Relaxed structures from a DFT study of interstitial Cu at the Σ5 (310)[001] symmetric tilt grain boundary in diamond-cubic Si

They can include metastable forms and reference structures, such as a clean host or a free molecule. Learned potentials proposed many of the starting structures, and made any amorphous part.

A periodic cell (CuSi144, charge +1), relaxed in r2SCAN:
145
Lattice="5.4442 8.6081 0 -5.4442 8.6081 0 0 0 31.271" pbc="T T T"
Si -0.881 3.63 0.378
Si -0.88 12.238 0.378
Si -2.684 10.686 0.9
Si 2.76 10.686 0.901
Si -1.889 5.672 0.978
Si 3.555 5.673 0.978
Si -0.462 7.448 1.684
Si -0.462 16.057 1.684
Si 0.919 3.226 1.88
Si 0.919 11.834 1.88
Si -1.769 9.236 2.546
Si 3.675 9.236 2.546
Si 2.193 4.977 2.731
Si 2.194 13.585 2.731
Si 0.872 6.723 3.5
Si 0.873 15.331 3.499
Si -0.409 2.283 3.558
Si -0.409 10.891 3.558
Si -3.16 8.418 4.306
Si 2.283 8.418 4.305
Si -1.808 4.046 4.354
Si -1.808 12.654 4.352
Si -0.47 5.802 5.202
Si -0.469 14.41 5.199
Si -4.498 10.089 5.274
Si 0.946 10.089 5.274
Si -1.826 7.521 6.059
Si 3.618 7.52 6.057
Si -3.155 11.83 6.096
Si 2.288 11.829 6.097
Si 0.908 4.949 6.917
Si 0.908 13.558 6.913
Si -0.441 9.213 6.956
Si 5.002 9.213 6.954
Si -3.183 6.655 7.798
Si 2.263 6.654 7.798
Si -1.787 10.959 7.796
Si 3.657 10.957 7.798
Si -0.444 4.093 8.644
Si -0.441 12.702 8.642
Si -4.54 8.357 8.683
Si 0.91 8.359 8.683
Si -1.827 5.788 9.537
Si 3.62 5.787 9.538
Si -3.16 10.087 9.494
Si 2.291 10.088 9.501
Si 0.941 3.215 10.328
Si 0.948 11.829 10.323
Si -0.468 7.504 10.395
Si -0.471 16.114 10.401
Si -1.808 9.263 11.23
Si 2.276 4.892 11.289
Si 3.629 9.259 11.252
Si 2.284 13.501 11.292
Si -0.421 2.419 12.043
Si -0.411 11.019 12.035
Si 0.872 6.589 12.1
Si 0.87 15.192 12.102
Si -3.242 8.331 12.857
Si 2.188 8.334 12.881
Si -1.755 12.688 13.031
Si -1.78 4.071 13.059
Si 0.919 1.468 13.73
Si 0.909 10.09 13.72
Si -0.447 5.841 13.914
Si -0.468 14.478 13.923
Si -1.878 7.623 14.61
Si 3.546 7.642 14.636
Si 2.74 11.245 14.709
Si -2.696 11.271 14.718
Si 4.544 9.689 15.241
Si -0.88 9.679 15.264
Si 0.566 5.412 16.004
Si 0.539 13.971 16.003
Cu -3.356 9.221 16.073
Si -3.091 6.88 16.524
Si 2.375 6.951 16.536
Si 1.573 3.372 16.626
Si 1.583 11.95 16.615
Si 0.11 1.601 17.328
Si 0.16 10.177 17.338
Si -1.211 5.812 17.525
Si -1.242 14.395 17.513
Si -3.989 8.402 18.248
Si 1.471 8.394 18.196
Si -2.505 4.06 18.366
Si -2.508 12.65 18.387
Si -1.174 10.911 19.149
Si -1.188 2.323 19.174
Si 0.105 6.75 19.215
Si 0.081 15.325 19.195
Si 1.5 4.981 20.009
Si -2.578 9.227 19.984
Si 2.853 9.218 19.958
Si 1.505 13.587 20.003
Si 0.167 3.229 20.867
Si -1.249 7.541 20.936
Si 4.198 7.55 20.924
Si 0.163 11.832 20.854
Si 2.852 5.806 21.749
Si -3.927 10.115 21.728
Si 1.52 10.114 21.715
Si -2.598 5.802 21.753
Si -1.218 4.074 22.576
Si -5.308 8.416 22.613
Si 0.137 8.42 22.614
Si -1.214 12.683 22.569
Si -3.964 6.67 23.457
Si 1.483 6.673 23.454
Si -2.566 10.979 23.461
Si 2.874 10.974 23.457
Si 0.137 4.927 24.3
Si -1.213 9.271 24.343
Si 4.229 9.269 24.34
Si 0.135 13.533 24.3
Si 1.519 3.233 25.199
Si -2.594 7.54 25.157
Si 2.85 7.539 25.158
Si 1.518 11.838 25.197
Si -1.252 5.799 25.981
Si -1.253 14.405 25.981
Si 0.164 1.51 26.054
Si 0.164 10.119 26.057
Si -2.588 4.125 26.949
Si -3.943 8.361 26.901
Si 1.501 8.36 26.903
Si -2.589 12.733 26.952
Si 0.104 6.596 27.698
Si 0.104 15.204 27.697
Si -1.179 2.428 27.756
Si -1.18 11.036 27.758
Si -2.499 9.288 28.525
Si 2.945 9.288 28.525
Si 1.462 4.94 28.711
Si 1.463 13.548 28.709
Si -1.225 7.537 29.377
Si 4.22 7.536 29.376
Si 0.157 3.149 29.572
Si 0.157 11.758 29.573
Si -3.862 9.979 30.278
Si 1.583 9.979 30.278
Si -3.065 6.386 30.356
Si 2.38 6.386 30.356
Si -4.869 7.936 30.879
Si 0.575 7.937 30.88

A periodic cell (CuSi144, charge +1), relaxed in r2SCAN:
145
Lattice="5.4442 8.6081 0 -5.4442 8.6081 0 0 0 31.271" pbc="T T T"
Si -0.851 3.417 0.222
Si -0.853 12.024 0.221
Si -2.658 10.474 0.745
Si 2.788 10.475 0.742
Si -1.861 5.459 0.822
Si -1.861 14.067 0.822
Si -0.434 7.237 1.525
Si -0.435 15.844 1.527
Si 0.947 3.016 1.727
Si 0.946 11.622 1.723
Si -1.739 9.025 2.389
Si 3.705 9.028 2.387
Si 2.222 4.767 2.577
Si 2.219 13.373 2.572
Si 0.9 6.514 3.341
Si 0.901 15.12 3.343
Si -0.382 2.074 3.405
Si -0.382 10.682 3.402
Si -3.132 8.207 4.147
Si 2.308 8.214 4.142
Si -1.785 3.837 4.196
Si -1.779 12.445 4.199
Si -0.449 5.596 5.038
Si -0.44 14.2 5.046
Si -4.466 9.877 5.117
Si 0.974 9.885 5.12
Si -1.798 7.317 5.903
Si 3.651 7.32 5.888
Si -3.125 11.619 5.943
Si 2.317 11.624 5.946
Si 0.916 4.725 6.749
Si -0.416 9.014 6.799
Si 5.037 9.005 6.801
Si 0.947 13.364 6.764
Si 2.249 6.458 7.587
Si 3.696 10.754 7.64
Si -3.145 6.455 7.651
Si -1.767 10.751 7.655
Si -0.414 3.892 8.503
Si 0.915 8.142 8.53
Si -4.504 8.154 8.532
Si -0.404 12.493 8.484
Si 2.358 9.822 9.328
Si -1.846 14.241 9.336
Si -1.802 5.587 9.396
Si -3.131 9.886 9.358
Si 0.973 3.015 10.184
Si 1.036 11.56 10.161
Si -0.443 15.922 10.25
Si -0.443 7.301 10.264
Cu -0.542 13.154 11.004
Si -1.789 9.06 11.098
Si 3.667 9.06 11.125
Si 2.289 4.702 11.165
Si 2.331 13.278 11.161
Si -0.378 2.221 11.908
Si -0.374 10.801 11.917
Si 0.894 6.403 11.981
Si 0.901 14.991 11.989
Si -3.21 8.14 12.748
Si 2.222 8.142 12.747
Si -1.737 3.866 12.939
Si -1.784 12.488 12.989
Si -4.516 9.869 13.593
Si 0.955 9.895 13.612
Si -0.428 5.655 13.797
Si -0.441 14.278 13.831
Si -1.862 7.421 14.505
Si 3.567 7.449 14.513
Si -2.666 10.98 14.601
Si 2.794 11.037 14.595
Si -0.841 9.459 15.109
Si 4.591 9.48 15.116
Si 0.606 5.172 15.874
Si 0.61 13.78 15.893
Si -3.033 6.725 16.406
Si 2.403 6.725 16.406
Si 1.609 3.13 16.484
Si 1.611 11.735 16.487
Si 0.186 1.35 17.191
Si 0.186 9.956 17.191
Si -1.192 5.572 17.38
Si -1.198 14.185 17.383
Si -3.949 8.172 18.052
Si 1.493 8.17 18.055
Si -2.468 12.43 18.234
Si 2.975 12.432 18.238
Si -1.15 2.076 19.005
Si -1.15 10.683 19.004
Si 0.132 6.513 19.063
Si 0.133 15.125 19.063
Si -2.559 8.988 19.813
Si 2.886 8.988 19.812
Si 1.531 4.751 19.858
Si 1.531 13.361 19.859
Si 0.194 2.994 20.706
Si 0.194 11.602 20.704
Si -1.222 7.315 20.78
Si 4.223 7.316 20.78
Si -2.565 5.575 21.604
Si 2.88 5.574 21.601
Si -3.895 9.883 21.565
Si 1.55 9.884 21.565
Si -1.184 3.845 22.419
Si -1.184 12.453 22.418
Si 0.166 8.19 22.46
Si 0.166 16.798 22.461
Si -3.934 6.444 23.304
Si 1.51 6.444 23.302
Si -2.538 10.748 23.304
Si 2.906 10.749 23.304
Si 0.166 4.699 24.146
Si 0.165 13.307 24.147
Si -1.184 9.043 24.188
Si 4.26 9.044 24.188
Si 1.55 3.006 25.043
Si -2.565 7.315 25.004
Si 2.88 7.314 25.003
Si 1.55 11.614 25.043
Si -1.222 5.573 25.827
Si -1.222 14.181 25.827
Si 0.194 1.287 25.901
Si 0.194 9.894 25.901
Si -3.913 8.138 26.748
Si 1.532 8.137 26.747
Si -2.559 12.509 26.795
Si 2.885 12.509 26.795
Si 0.133 6.374 27.542
Si 0.133 14.982 27.542
Si -1.149 2.206 27.602
Si -1.15 10.814 27.602
Si -2.47 9.067 28.37
Si 2.975 9.067 28.369
Si 1.493 4.718 28.554
Si 1.493 13.327 28.554
Si -1.195 7.316 29.221
Si 4.249 7.316 29.222
Si 0.186 2.93 29.417
Si 0.185 11.539 29.416
Si -3.832 9.761 30.123
Si 1.612 9.762 30.121
Si -3.037 6.167 30.2
Si 2.407 6.167 30.2
Si -4.839 7.719 30.724
Si 0.605 7.72 30.722

A periodic cell (CuSi144, charge +1), relaxed in r2SCAN:
145
Lattice="5.4442 8.6081 0 -5.4442 8.6081 0 0 0 31.271" pbc="T T T"
Si -0.636 3.315 0.308
Si -0.636 11.923 0.308
Si -2.439 10.371 0.831
Si 3.005 10.371 0.83
Si -1.643 5.357 0.908
Si -1.644 13.965 0.909
Si -0.217 7.134 1.614
Si -0.217 15.742 1.613
Si 1.165 2.913 1.81
Si 1.165 11.521 1.809
Si -1.523 8.924 2.476
Si 3.921 8.924 2.476
Si 2.439 4.664 2.661
Si 2.439 13.272 2.661
Si 1.119 6.412 3.429
Si 1.12 15.02 3.427
Si -0.163 1.971 3.488
Si -0.163 10.58 3.488
Si -2.915 8.107 4.235
Si 2.529 8.108 4.234
Si -1.561 3.735 4.283
Si -1.562 12.343 4.283
Si -0.224 5.492 5.13
Si -0.224 14.102 5.127
Si -4.252 9.779 5.204
Si 1.193 9.78 5.203
Si -1.579 7.212 5.987
Si 3.865 7.213 5.986
Si -2.91 11.521 6.027
Si 2.535 11.522 6.026
Si 1.153 4.641 6.844
Si 1.155 13.252 6.84
Si -0.195 8.906 6.882
Si 5.249 8.906 6.885
Si -2.936 6.348 7.726
Si 2.506 6.349 7.724
Si -1.54 10.651 7.726
Si 3.904 10.651 7.727
Si -0.197 3.789 8.573
Si -4.29 8.052 8.613
Si 1.153 8.053 8.61
Si -0.196 12.399 8.565
Si -2.909 9.782 9.429
Si 2.535 9.781 9.428
Si -1.581 5.483 9.466
Si -1.58 14.093 9.461
Si 1.192 11.525 10.244
Si 1.193 2.914 10.253
Si -0.227 7.205 10.323
Si -0.224 15.807 10.326
Si 2.524 4.595 11.212
Si -1.564 8.96 11.175
Si 3.884 8.957 11.173
Si 2.528 13.193 11.218
Si -0.161 2.113 11.97
Si 1.116 6.291 12.024
Si -0.165 10.729 11.961
Si 1.113 14.882 12.029
Si -3.007 8.019 12.794
Si 2.442 8.03 12.798
Si -1.519 3.771 12.976
Si -1.516 12.397 12.964
Si 1.191 9.81 13.63
Si -4.312 9.74 13.659
Si -0.218 5.561 13.835
Si -0.215 14.17 13.858
Si -1.671 7.311 14.557
Si 3.792 7.333 14.559
Si 3.022 10.942 14.632
Si -2.494 10.95 14.565
Si -0.577 9.314 15.117
Si 4.792 9.368 15.174
Si 0.81 5.125 15.924
Si 0.81 13.672 15.939
Si 1.713 3.057 16.546
Si -2.829 6.621 16.471
Si 2.635 6.625 16.463
Si 1.865 11.648 16.531
Cu -1.543 10.783 16.709
Si 0.362 1.232 17.261
Si 0.519 9.822 17.258
Si -0.984 5.478 17.448
Si -0.982 14.08 17.456
Si -3.74 8.072 18.118
Si 1.732 8.012 18.164
Si -2.249 3.725 18.309
Si -2.296 12.367 18.352
Si -0.949 1.969 19.086
Si -0.926 10.574 19.102
Si 0.343 15.026 19.14
Si 0.322 6.398 19.152
Si -2.355 8.879 19.891
Si 3.097 8.883 19.91
Si 1.755 13.272 19.928
Si 1.704 4.643 19.985
Si 0.385 2.868 20.802
Si 0.422 11.524 20.785
Si -1.016 7.214 20.871
Si 4.438 7.209 20.865
Si -2.357 5.471 21.69
Si 3.09 5.472 21.695
Si -3.683 9.773 21.653
Si 1.754 9.784 21.65
Si -0.981 3.741 22.512
Si -5.068 8.081 22.55
Si 0.372 8.091 22.548
Si -0.973 12.348 22.502
Si -3.724 6.337 23.394
Si 1.718 6.345 23.392
Si -2.327 10.643 23.389
Si 3.11 10.645 23.394
Si 0.375 4.596 24.234
Si 0.376 13.2 24.234
Si -0.974 8.941 24.278
Si 4.47 8.941 24.274
Si 1.762 2.904 25.128
Si -2.354 7.21 25.092
Si 3.09 7.212 25.092
Si 1.759 11.51 25.135
Si -1.01 5.471 25.916
Si -1.011 14.078 25.913
Si 0.405 1.185 25.986
Si 0.404 9.791 25.992
Si -3.701 8.036 26.834
Si 1.744 8.035 26.837
Si -2.347 3.799 26.884
Si -2.347 12.407 26.883
Si 0.347 6.271 27.631
Si 0.346 14.879 27.628
Si -0.935 2.105 27.689
Si -0.937 10.713 27.691
Si -2.257 8.965 28.456
Si 3.189 8.966 28.456
Si 1.706 4.617 28.642
Si 1.706 13.225 28.642
Si -0.981 7.215 29.308
Si 4.463 7.214 29.307
Si 0.4 2.828 29.504
Si 0.4 11.436 29.504
Si -3.617 9.66 30.21
Si 1.828 9.66 30.209
Si -2.821 6.066 30.287
Si 2.623 6.066 30.287
Si -4.625 7.617 30.809
Si 0.819 7.618 30.809

A periodic cell (CuSi144, charge +1), relaxed in r2SCAN:
145
Lattice="5.4442 8.6081 0 -5.4442 8.6081 0 0 0 31.271" pbc="T T T"
Si -0.866 3.176 0.324
Si -0.865 11.785 0.324
Si -2.67 10.234 0.845
Si 2.773 10.234 0.849
Si -1.876 5.219 0.923
Si -1.875 13.827 0.925
Si -0.45 6.995 1.629
Si -0.449 15.607 1.625
Si 0.934 2.773 1.826
Si 0.933 11.383 1.829
Si -1.755 8.785 2.492
Si 3.69 8.786 2.494
Si 2.206 4.524 2.678
Si 2.208 13.134 2.678
Si 0.885 6.271 3.443
Si 0.889 14.886 3.438
Si -0.392 1.832 3.505
Si -0.396 10.44 3.506
Si -1.789 3.597 4.296
Si -3.146 7.971 4.253
Si 2.293 7.965 4.25
Si -1.796 12.201 4.301
Si -0.455 5.355 5.148
Si -0.464 13.969 5.13
Si -4.484 9.64 5.226
Si 0.958 9.637 5.222
Si -1.809 7.077 6.006
Si 3.624 7.07 6.007
Si 2.317 11.368 6.039
Si -3.148 11.388 6.05
Si 0.954 13.126 6.808
Si 0.915 4.503 6.868
Si -0.413 8.757 6.914
Si 5.003 8.768 6.898
Si -3.152 6.2 7.75
Si -1.774 10.5 7.742
Si 2.273 6.199 7.751
Si 3.668 10.512 7.763
Si -0.371 12.287 8.549
Si -0.425 3.652 8.6
Si -4.57 7.858 8.617
Si 0.927 7.906 8.646
Si -3.193 9.575 9.436
Si -1.818 5.336 9.508
Si 2.303 9.633 9.465
Si -1.815 13.959 9.502
Cu -1.827 11.386 10.224
Si 0.937 2.763 10.296
Si 0.97 11.387 10.289
Si -0.462 7.065 10.351
Si -0.457 15.663 10.387
Si -1.812 8.804 11.221
Si 3.647 8.821 11.217
Si 2.264 4.482 11.305
Si 2.297 13.06 11.274
Si -0.394 1.966 12.032
Si 0.844 6.177 12.092
Si -0.381 10.575 12.051
Si 0.885 14.748 12.085
Si 2.219 7.885 12.848
Si -3.246 7.89 12.859
Si -1.759 3.625 13.032
Si -1.763 12.248 13.064
Si -4.516 9.638 13.713
Si 0.943 9.62 13.73
Si -0.46 5.413 13.911
Si -0.441 14.036 13.909
Si -1.882 7.194 14.61
Si 3.565 7.195 14.614
Si -2.678 10.784 14.695
Si 2.778 10.794 14.692
Si -0.873 9.236 15.218
Si 4.577 9.237 15.217
Si 0.588 4.934 15.982
Si 0.587 13.542 15.985
Si -3.055 6.487 16.507
Si 2.389 6.486 16.506
Si 1.592 2.893 16.589
Si 1.594 11.5 16.584
Si 0.168 1.114 17.294
Si 0.17 9.723 17.293
Si -1.212 5.338 17.483
Si -1.213 13.946 17.484
Si -3.968 7.935 18.155
Si 1.477 7.934 18.154
Si -2.487 12.195 18.339
Si 2.957 12.195 18.337
Si -1.167 10.448 19.106
Si 4.276 10.448 19.107
Si 0.115 6.279 19.165
Si 0.115 14.887 19.165
Si -2.576 8.752 19.914
Si 2.867 8.752 19.914
Si 1.514 4.516 19.961
Si 1.514 13.124 19.96
Si 0.176 2.758 20.807
Si 0.177 11.366 20.807
Si -1.239 7.08 20.881
Si 4.205 7.08 20.882
Si -2.582 5.338 21.704
Si 2.862 5.339 21.705
Si -3.912 9.648 21.666
Si 1.532 9.647 21.666
Si -1.201 3.609 22.521
Si -1.201 12.217 22.52
Si 0.148 7.954 22.562
Si 0.149 16.562 22.562
Si 1.493 6.209 23.406
Si -2.555 10.513 23.405
Si 2.889 10.512 23.405
Si 1.493 14.817 23.405
Si 0.149 4.463 24.248
Si 0.149 13.071 24.248
Si -1.201 8.808 24.29
Si 4.243 8.808 24.29
Si 1.533 2.77 25.145
Si -2.581 7.078 25.106
Si 2.863 7.079 25.106
Si 1.533 11.378 25.144
Si -1.238 5.337 25.929
Si -1.239 13.945 25.928
Si 0.177 1.05 26.003
Si 0.177 9.659 26.003
Si -3.929 7.901 26.849
Si 1.515 7.901 26.85
Si -2.575 12.273 26.897
Si 2.869 12.273 26.897
Si 0.117 6.137 27.645
Si 0.117 14.745 27.644
Si -1.166 1.969 27.704
Si -1.165 10.578 27.704
Si -2.485 8.83 28.471
Si 2.959 8.83 28.472
Si 1.477 4.482 28.657
Si 1.477 13.09 28.656
Si -1.211 7.079 29.324
Si 4.233 7.079 29.324
Si 0.171 2.693 29.518
Si 0.171 11.301 29.519
Si -3.847 9.524 30.223
Si 1.597 9.524 30.226
Si -3.052 5.929 30.302
Si 2.392 5.929 30.303
Si 0.59 7.481 30.826
Si 0.59 16.09 30.823

A periodic cell (CuSi144, charge +1), relaxed in r2SCAN:
145
Lattice="5.4442 8.6081 0 -5.4442 8.6081 0 0 0 31.271" pbc="T T T"
Si -0.704 3.513 0.492
Si -0.704 12.12 0.492
Si -2.509 10.569 1.016
Si 2.935 10.57 1.016
Si -1.713 5.555 1.094
Si -1.712 14.163 1.094
Si -0.287 7.333 1.799
Si -0.286 15.94 1.8
Si 1.095 3.111 1.995
Si 1.095 11.719 1.995
Si -1.593 9.122 2.662
Si 3.852 9.123 2.661
Si -3.075 4.863 2.847
Si 2.369 4.862 2.847
Si 1.05 6.611 3.613
Si 1.049 15.218 3.615
Si -0.234 2.171 3.673
Si -0.234 10.778 3.675
Si -2.986 8.307 4.422
Si 2.459 8.307 4.419
Si -1.632 3.934 4.469
Si -1.632 12.542 4.47
Si -0.294 5.692 5.314
Si -0.294 14.3 5.317
Si -4.323 9.98 5.39
Si 1.122 9.978 5.39
Si -1.649 7.411 6.175
Si 3.795 7.414 6.173
Si -2.98 11.721 6.215
Si 2.464 11.72 6.213
Si 1.083 4.843 7.029
Si 1.085 13.449 7.032
Si -0.267 0.5 7.071
Si -0.265 9.105 7.071
Si -3.005 6.546 7.915
Si 2.435 6.552 7.91
Si -1.611 10.85 7.915
Si 3.831 10.853 7.917
Si -0.268 3.991 8.757
Si -4.357 8.254 8.796
Si 1.083 8.255 8.802
Si -0.267 12.595 8.759
Si -2.977 9.981 9.618
Si 2.462 9.986 9.622
Si -1.648 14.294 9.643
Si -1.65 5.684 9.657
Si 1.118 3.112 10.436
Si 1.116 11.729 10.448
Si -0.293 7.403 10.517
Si -0.298 16.016 10.504
Si -2.984 4.789 11.414
Si 2.448 4.798 11.387
Si -1.635 9.157 11.368
Si 3.814 9.16 11.363
Si -0.235 2.321 12.157
Si 1.044 6.482 12.222
Si -0.211 10.894 12.177
Si 1.058 15.111 12.197
Si -3.069 8.239 13.006
Si 2.378 8.22 12.984
Si -1.584 12.582 13.123
Si -1.601 3.965 13.176
Si -4.362 9.991 13.847
Si 1.113 9.966 13.86
Si -0.29 5.749 14.034
Si -0.238 14.388 14.044
Si 3.741 7.551 14.745
Si -1.713 7.522 14.757
Si -2.483 11.064 14.848
Si 2.94 11.13 14.835
Cu -2.227 13.412 15.286
Si -0.669 9.544 15.369
Si 4.749 9.592 15.368
Si 0.75 5.252 16.109
Si 0.771 13.871 16.131
Si -2.87 6.819 16.663
Si 2.567 6.844 16.654
Si 1.769 11.824 16.735
Si 1.75 3.197 16.762
Si 0.338 10.053 17.448
Si 0.318 1.415 17.458
Si -1.047 14.258 17.642
Si -1.039 5.665 17.652
Si -3.794 8.254 18.313
Si 1.625 8.262 18.341
Si -2.318 3.908 18.491
Si -2.331 12.514 18.515
Si -1.002 2.163 19.272
Si 0.282 6.593 19.337
Si -0.999 10.766 19.27
Si 0.292 15.21 19.329
Si 1.679 4.838 20.141
Si -2.413 9.075 20.08
Si 3.038 9.075 20.083
Si 1.686 13.442 20.121
Si 0.339 3.078 20.977
Si -1.076 7.404 21.049
Si 4.374 7.398 21.045
Si 0.342 11.689 20.971
Si -3.746 9.971 21.835
Si 1.696 9.97 21.834
Si -2.419 5.662 21.871
Si 3.03 5.662 21.878
Si -1.038 3.934 22.689
Si -5.129 8.277 22.728
Si 0.312 8.278 22.73
Si -1.032 12.541 22.689
Si -3.785 6.533 23.574
Si 1.659 6.535 23.576
Si -2.389 10.838 23.573
Si 3.053 10.837 23.574
Si 0.312 4.789 24.416
Si 0.314 13.396 24.418
Si -1.036 9.134 24.458
Si 4.408 9.133 24.455
Si 1.698 3.097 25.313
Si -2.417 7.406 25.275
Si 3.027 7.406 25.276
Si 1.698 11.704 25.314
Si -1.074 5.665 26.098
Si -1.074 14.273 26.098
Si 0.341 1.378 26.17
Si 0.341 9.986 26.172
Si -3.765 8.23 27.018
Si 1.679 8.23 27.02
Si -2.411 3.994 27.067
Si -2.412 12.602 27.066
Si 0.281 6.467 27.814
Si 0.281 15.075 27.813
Si -1.001 2.299 27.872
Si -1.002 10.908 27.873
Si -2.323 9.162 28.64
Si 3.122 9.162 28.641
Si 1.641 4.813 28.826
Si 1.641 13.421 28.826
Si -1.048 7.411 29.491
Si 4.397 7.41 29.492
Si 0.333 3.025 29.687
Si 0.333 11.633 29.688
Si -3.684 9.856 30.394
Si 1.76 9.857 30.394
Si -2.889 6.262 30.471
Si 2.555 6.262 30.472
Si -4.692 7.814 30.994
Si 0.752 7.815 30.994

A periodic cell (CuSi144, charge +1), relaxed in r2SCAN:
145
Lattice="5.4442 8.6081 0 -5.4442 8.6081 0 0 0 31.271" pbc="T T T"
Si -0.694 3.715 0.634
Si -0.694 12.323 0.634
Si -1.701 5.757 1.236
Si -2.498 10.773 1.158
Si 2.946 10.772 1.158
Si -1.702 14.366 1.236
Si -0.276 7.535 1.942
Si -0.276 16.144 1.942
Si 1.105 3.314 2.138
Si 1.106 11.923 2.137
Si -1.581 9.326 2.803
Si 3.862 9.326 2.805
Si -3.064 5.066 2.989
Si 2.38 5.066 2.99
Si -0.224 2.374 3.817
Si 1.06 6.814 3.758
Si -0.223 10.982 3.815
Si 1.06 15.422 3.756
Si -1.621 4.138 4.613
Si -2.975 8.511 4.562
Si 2.469 8.51 4.564
Si -1.621 12.745 4.611
Si -0.284 5.896 5.46
Si -4.312 10.182 5.532
Si 1.132 10.184 5.533
Si -0.284 14.504 5.456
Si -1.639 7.618 6.315
Si 3.805 7.615 6.317
Si -2.97 11.924 6.355
Si 2.474 11.925 6.357
Si -0.256 0.701 7.213
Si 1.094 5.044 7.174
Si -0.257 9.312 7.214
Si 1.092 13.655 7.171
Si 2.449 6.75 8.056
Si -2.999 6.755 8.053
Si -1.604 11.057 8.059
Si 3.843 11.053 8.057
Si -0.257 4.19 8.901
Si -4.352 8.459 8.945
Si 1.096 8.457 8.938
Si -0.259 12.803 8.899
Si -1.639 5.889 9.786
Si -2.973 10.189 9.764
Si 2.476 10.185 9.761
Si -1.642 14.496 9.799
Si 1.124 3.323 10.59
Si -0.29 7.611 10.646
Si 1.126 11.923 10.578
Si -0.285 16.215 10.659
Si -2.989 5.001 11.529
Si -1.623 9.363 11.505
Si 3.816 9.361 11.511
Si 2.468 4.992 11.556
Si -0.203 2.49 12.319
Si 1.064 6.704 12.34
Si -0.227 11.132 12.299
Si 1.05 15.292 12.364
Si -3.059 8.422 13.126
Si 2.381 8.441 13.148
Si -1.578 4.176 13.265
Si -1.595 12.775 13.318
Si -4.325 10.166 14.002
Si 1.088 10.193 13.99
Si -0.233 5.98 14.187
Si -0.284 14.558 14.176
Si 3.736 7.722 14.899
Si -1.696 7.752 14.887
Si -2.498 11.331 14.978
Si 2.968 11.263 14.989
Cu -2.22 5.002 15.433
Si -0.663 1.135 15.511
Si -0.69 9.793 15.511
Si 0.756 14.061 16.249
Si 0.777 5.462 16.273
Si -2.871 7.045 16.796
Si 2.581 7.019 16.806
Si 1.775 3.416 16.878
Si 1.757 12.006 16.904
Si 0.345 1.644 17.591
Si 0.325 10.225 17.599
Si -1.04 5.851 17.785
Si -1.031 14.472 17.793
Si -3.811 8.462 18.484
Si 1.658 8.455 18.455
Si -2.31 12.716 18.633
Si -2.323 4.106 18.658
Si -0.991 2.359 19.413
Si -0.994 10.972 19.414
Si 0.301 6.803 19.471
Si 0.289 15.401 19.479
Si -2.398 9.275 20.226
Si 3.039 9.275 20.223
Si 1.694 5.034 20.262
Si 1.687 13.646 20.284
Si 0.351 3.281 21.114
Si 0.347 11.887 21.119
Si -1.062 7.599 21.187
Si 4.376 7.604 21.191
Si -2.405 5.863 22.02
Si 3.034 5.863 22.013
Si -3.739 10.17 21.977
Si 1.707 10.172 21.977
Si -1.023 4.133 22.832
Si -1.03 12.742 22.831
Si -5.123 8.478 22.872
Si 0.324 8.477 22.87
Si -3.777 6.735 23.718
Si 1.668 6.734 23.716
Si -2.383 11.038 23.716
Si 3.064 11.038 23.716
Si 0.323 4.989 24.56
Si -1.027 9.333 24.597
Si 4.418 9.334 24.601
Si 0.321 13.597 24.558
Si -2.408 7.607 25.418
Si 3.037 7.606 25.417
Si 1.707 3.296 25.457
Si 1.707 11.906 25.455
Si -1.065 5.866 26.24
Si -1.064 14.473 26.24
Si 0.35 1.578 26.315
Si 0.351 10.186 26.312
Si -2.403 4.195 27.208
Si -3.755 8.431 27.162
Si 1.689 8.431 27.16
Si -2.401 12.802 27.209
Si -0.992 2.5 28.015
Si 0.291 6.668 27.955
Si -0.99 11.107 28.014
Si 0.291 15.276 27.956
Si -2.312 9.362 28.784
Si 3.131 9.362 28.783
Si 1.651 5.014 28.968
Si 1.651 13.622 28.968
Si -1.037 7.611 29.634
Si 4.407 7.612 29.634
Si 0.343 3.226 29.83
Si 0.344 11.834 29.83
Si -3.674 10.058 30.536
Si 1.77 10.058 30.536
Si -2.879 6.464 30.614
Si 2.566 6.464 30.613
Si -4.682 8.016 31.136
Si 0.762 8.016 31.136
